Relaxed structures: In(101) on HfC(001) (rock salt structure)

The metal film is strained to fit the substrate, and the learned potential PET-MAD placed it. DFT then relaxed the substrate's upper half and the film's two nearest planes, with the rest of the film rigid.

The strained film alone (48 In atoms), relaxed in r2SCAN+rVV10:
48
Lattice="3.2741 9.8222 0 -9.8222 6.5481 0 0 0 28.7855" pbc="T T F"
In -0.029 2.745 15.132
In -2.795 1.881 15.185
In -3.626 4.832 15.334
In -0.378 5.77 15.317
In -6.935 9.858 15.256
In -2.396 10.922 15.255
In -9.132 6.273 15.378
In -5.865 7.024 15.423
In -2.704 7.926 15.411
In 0.765 8.669 15.408
In -6.802 12.941 15.367
In -3.661 13.753 15.374
In -3.22 2.749 18.047
In 0.143 3.574 18.02
In -5.388 5.139 18.035
In -2.086 5.958 18.023
In 1.201 6.756 18.026
In -7.654 7.6 17.992
In -4.362 8.44 17.997
In -1.053 9.225 17.979
In 2.186 10.091 17.979
In -6.382 10.887 18.033
In -3.244 11.677 18.047
In -5.385 14.154 18.039
In 0.357 1.568 20.566
In -1.826 4.023 20.566
In 1.448 4.842 20.566
In -7.283 5.66 20.566
In -4.009 6.479 20.566
In -0.735 7.298 20.566
In 2.539 8.116 20.566
In -6.192 8.935 20.566
In -2.917 9.753 20.566
In 0.357 10.572 20.566
In -5.1 12.209 20.566
In -1.826 13.027 20.566
In -1.604 1.981 23.266
In -3.786 4.437 23.266
In -0.512 5.255 23.266
In -5.969 6.892 23.266
In -2.695 7.711 23.266
In 0.579 8.529 23.266
In -8.152 9.348 23.266
In -4.878 10.166 23.266
In -1.604 10.985 23.266
In -7.06 12.622 23.266
In -3.786 13.44 23.266
In -5.969 15.896 23.266

The substrate's slab alone (44 C and 44 Hf atoms), relaxed in r2SCAN+rVV10:
88
Lattice="3.2741 9.8222 0 -9.8222 6.5481 0 0 0 28.7855" pbc="T T F"
C -1.637 1.636 5.5
C -4.911 4.911 5.5
C -1.637 4.911 5.5
C 1.637 4.911 5.5
C -8.185 8.185 5.5
C -4.911 8.185 5.5
C -1.637 8.185 5.5
C 1.637 8.185 5.5
C -4.911 11.459 5.5
C -1.637 11.459 5.5
C -4.911 14.733 5.5
Hf 0 0 5.581
Hf -3.274 3.274 5.581
Hf 0 3.274 5.581
Hf -6.548 6.548 5.581
Hf -3.274 6.548 5.581
Hf 0 6.548 5.581
Hf -6.548 9.822 5.581
Hf -3.274 9.822 5.581
Hf 0 9.822 5.581
Hf -6.548 13.097 5.581
Hf -3.274 13.097 5.581
C 0 0 7.819
Hf -1.637 1.637 7.819
C -3.274 3.274 7.819
C 0 3.274 7.819
Hf -4.911 4.911 7.819
Hf -1.637 4.911 7.819
Hf 1.637 4.911 7.819
C -6.548 6.548 7.819
C -3.274 6.548 7.819
C 0 6.548 7.819
Hf -8.185 8.185 7.819
Hf -4.911 8.185 7.819
Hf -1.637 8.185 7.819
Hf 1.637 8.185 7.819
C -6.548 9.822 7.819
C -3.274 9.822 7.819
C 0 9.822 7.819
Hf -4.911 11.459 7.819
Hf -1.637 11.459 7.819
C -6.548 13.096 7.819
C -3.274 13.096 7.819
Hf -4.911 14.733 7.819
Hf 0 0 10.103
C -1.637 1.637 10.131
Hf -3.274 3.274 10.103
Hf 0 3.274 10.103
C -4.911 4.911 10.131
C -1.637 4.911 10.131
C 1.637 4.911 10.131
Hf -6.548 6.548 10.103
Hf -3.274 6.548 10.103
Hf 0 6.548 10.103
C -8.185 8.185 10.131
C -4.911 8.185 10.131
C -1.637 8.185 10.131
C 1.637 8.185 10.131
Hf -6.548 9.822 10.103
Hf -3.274 9.822 10.103
Hf 0 9.822 10.103
C -4.911 11.459 10.131
C -1.637 11.459 10.131
Hf -6.548 13.096 10.103
Hf -3.274 13.096 10.103
C -4.911 14.733 10.131
C 0 0 12.435
Hf -1.637 1.637 12.355
C -3.274 3.274 12.435
C 0 3.274 12.435
Hf -4.911 4.911 12.355
Hf -1.637 4.911 12.355
Hf 1.637 4.911 12.355
C -6.548 6.548 12.435
C -3.274 6.548 12.435
C 0 6.548 12.435
Hf -8.185 8.185 12.355
Hf -4.911 8.185 12.355
Hf -1.637 8.185 12.355
Hf 1.637 8.185 12.355
C -6.548 9.822 12.435
C -3.274 9.822 12.435
C 0 9.822 12.435
Hf -4.911 11.459 12.355
Hf -1.637 11.459 12.355
C -6.548 13.096 12.435
C -3.274 13.096 12.435
Hf -4.911 14.733 12.355

The strained film alone (48 In atoms), relaxed in r2SCAN+rVV10:
48
Lattice="3.2741 9.8222 0 -9.8222 6.5481 0 0 0 28.7855" pbc="T T F"
In -0.735 1.228 14.884
In -2.918 3.684 14.884
In 0.357 4.502 14.884
In -5.1 6.139 14.884
In -1.826 6.958 14.884
In 1.448 7.776 14.884
In -7.283 8.595 14.884
In -4.009 9.413 14.884
In -0.735 10.232 14.884
In -6.192 11.869 14.884
In -2.917 12.688 14.884
In -5.1 15.143 14.884
In 0.72 2.449 17.524
In -4.737 4.086 17.524
In -1.463 4.904 17.524
In 1.811 5.723 17.524
In -6.919 6.541 17.524
In -3.645 7.36 17.524
In -0.371 8.178 17.524
In 2.903 8.997 17.524
In -5.828 9.815 17.524
In -2.554 10.634 17.524
In 0.72 11.453 17.524
In -4.737 13.09 17.524
In -1.27 2.927 20.076
In -6.727 4.564 20.076
In -3.453 5.382 20.076
In -0.179 6.201 20.076
In -8.909 7.019 20.076
In -5.635 7.838 20.076
In -2.361 8.656 20.076
In 0.913 9.475 20.076
In -7.818 10.293 20.076
In -4.544 11.112 20.076
In -1.27 11.93 20.076
In -6.727 13.567 20.076
In -1.048 0.884 22.775
In -3.23 3.34 22.775
In 0.044 4.158 22.775
In -5.413 5.795 22.775
In -2.139 6.614 22.775
In 1.135 7.432 22.775
In -7.596 8.251 22.775
In -4.322 9.069 22.775
In -1.048 9.888 22.775
In -6.504 11.525 22.775
In -3.23 12.343 22.775
In -5.413 14.799 22.775
